Relaxed structures from a DFT study of As on Si's site next to interstitial F in SiO2 (P3221)

They can include metastable forms, forms that only their symmetry keeps from distorting, and reference structures, such as a clean host or a free molecule. Many lattices were held, and may come from another functional. Learned potentials proposed many of the starting structures, and made any amorphous part.

A supercell with the defect (1 As, 1 F, 96 O and 47 Si atoms, charge -1, net moment 1 μB), relaxed in HSE06:
145
Lattice="-12.2981 4.2602 0 -2.4596 -12.7805 0 7.3788 4.2602 10.8321" pbc="T T T"
Si -6.046 -10.434 0.045
Si -8.556 -6.28 0.033
Si -1.205 -2.079 0.011
Si -6.077 -1.995 0.004
O -2.187 -6.017 0.644
O -11.967 -5.936 0.6
O -9.571 -1.847 0.65
O -12.058 2.511 0.644
O -7.093 -6.044 0.668
O -4.625 -1.769 0.659
O -7.095 2.557 0.663
O -4.682 -10.056 0.789
O -12.045 -2.561 1.147
O -9.563 1.835 1.086
O -4.644 1.813 1.149
O -9.546 -6.778 1.198
O -4.639 -6.769 1.169
O -2.174 -2.568 1.203
O -7.086 -2.496 1.155
O -2.111 -10.576 1.634
Si -11.04 -6.493 1.774
Si -6.087 -6.534 1.828
Si -1.194 -6.545 1.801
Si -8.541 -2.286 1.807
Si -3.625 -2.27 1.823
Si -11.006 2.02 1.764
Si -6.09 2.033 1.809
Si -3.682 -10.598 1.936
O -11.567 -7.876 2.434
O -11.453 0.595 2.376
O -6.605 0.638 2.431
O -1.752 0.719 2.394
O -6.62 -7.895 2.501
O -1.775 -7.872 2.483
O -9.024 -3.663 2.48
O -4.161 -3.638 2.474
O -1.061 -5.394 2.928
O -8.462 -1.141 2.942
O -10.916 -5.419 2.986
O -6.007 -5.414 2.987
O 1.365 -1.156 2.956
O -3.532 -1.133 2.963
O -6.024 3.122 2.998
O -3.796 -9.556 3.184
Si -0.102 -4.26 3.54
Si -9.986 -4.281 3.62
Si -5.096 -4.258 3.63
Si -7.52 -0.009 3.594
Si -2.602 0.035 3.57
Si -10.001 4.254 3.6
Si -7.55 -8.524 3.659
Si -2.681 -8.494 3.663
O -1.001 -3.071 4.142
O -10.927 -3.13 4.24
O -6.051 -3.119 4.239
O -8.47 1.112 4.248
O -8.487 -7.4 4.329
O -3.522 -7.293 4.316
O -3.554 1.121 4.28
O 1.348 1.079 4.309
O 0.805 -4.878 4.722
O -6.573 -0.623 4.747
O -1.589 -0.568 4.67
O -9.031 3.614 4.731
O -1.699 -9.158 4.761
O -9.052 -4.882 4.79
O -4.169 -4.832 4.817
O -4.163 3.618 4.814
Si -1.079 -1.955 5.302
Si 1.304 -6.259 5.386
Si -6.086 -2.01 5.413
Si -8.527 2.24 5.399
Si -3.623 2.237 5.438
Si 1.283 2.249 5.41
Si -8.545 -6.251 5.461
Si -3.617 -6.194 5.472
O -9.547 -1.769 6.035
O 0.358 -1.726 5.987
O 2.751 2.49 6.024
O -7.081 -6.024 6.088
O -2.163 -5.944 6.11
O -4.623 -1.817 6.054
O -7.073 2.444 6.056
O -2.181 2.489 6.104
O -2.097 -2.467 6.423
O 0.288 -6.733 6.545
O -7.111 -2.502 6.546
O -4.616 -6.757 6.605
O 2.769 -2.499 6.569
O -4.622 1.705 6.586
O 0.297 1.786 6.602
O -7.09 6.088 6.643
Si -3.531 -2.325 7.132
Si -6.067 -6.499 7.25
Si -1.145 -6.492 7.229
Si -8.553 -2.259 7.215
Si 1.309 -2.23 7.187
Si -6.077 1.948 7.229
Si 3.729 2.075 7.234
Si -1.156 2.014 7.253
O -3.863 -3.819 7.662
O 3.215 -7.903 7.845
O 0.747 -3.587 7.844
O -1.66 -7.885 7.856
O -6.577 0.59 7.916
O -1.641 0.634 7.914
O 3.254 0.691 7.91
O -4.127 4.916 7.92
O 3.79 -5.355 8.318
O -3.415 -1.228 8.304
O 1.376 -1.095 8.33
O -5.992 3.106 8.345
O 3.709 3.261 8.324
O -1.044 -5.408 8.414
O -5.94 -5.343 8.36
O -1.083 3.153 8.394
Si -4.899 -4.204 8.853
Si 2.287 -8.489 9.029
Si -0.142 -4.228 9.029
Si -2.592 -0.058 9.023
Si 2.309 0.016 9.026
Si -5.053 4.209 9.035
Si -0.13 4.285 9.025
Si -7.525 -0.06 9.063
O -5.608 -2.814 9.166
O 1.461 -7.309 9.741
O -1.103 -3.117 9.681
O 3.837 -3.15 9.681
O -3.575 1.047 9.661
O 1.364 1.139 9.686
O -6.011 5.279 9.74
O -1.043 5.445 9.661
O -4.086 -4.813 10.119
O 5.539 3.448 10.13
O 0.807 -4.816 10.185
O -6.636 -0.689 10.24
O 3.216 -0.653 10.176
O -1.667 -0.634 10.213
O -4.108 3.549 10.157
O 0.796 3.649 10.185
F 4.434 -7.219 10.267
As -6.235 -2.31 10.828
Si 3.744 -2.031 10.83
Si -3.642 2.161 10.824
Si -1.146 6.591 10.793
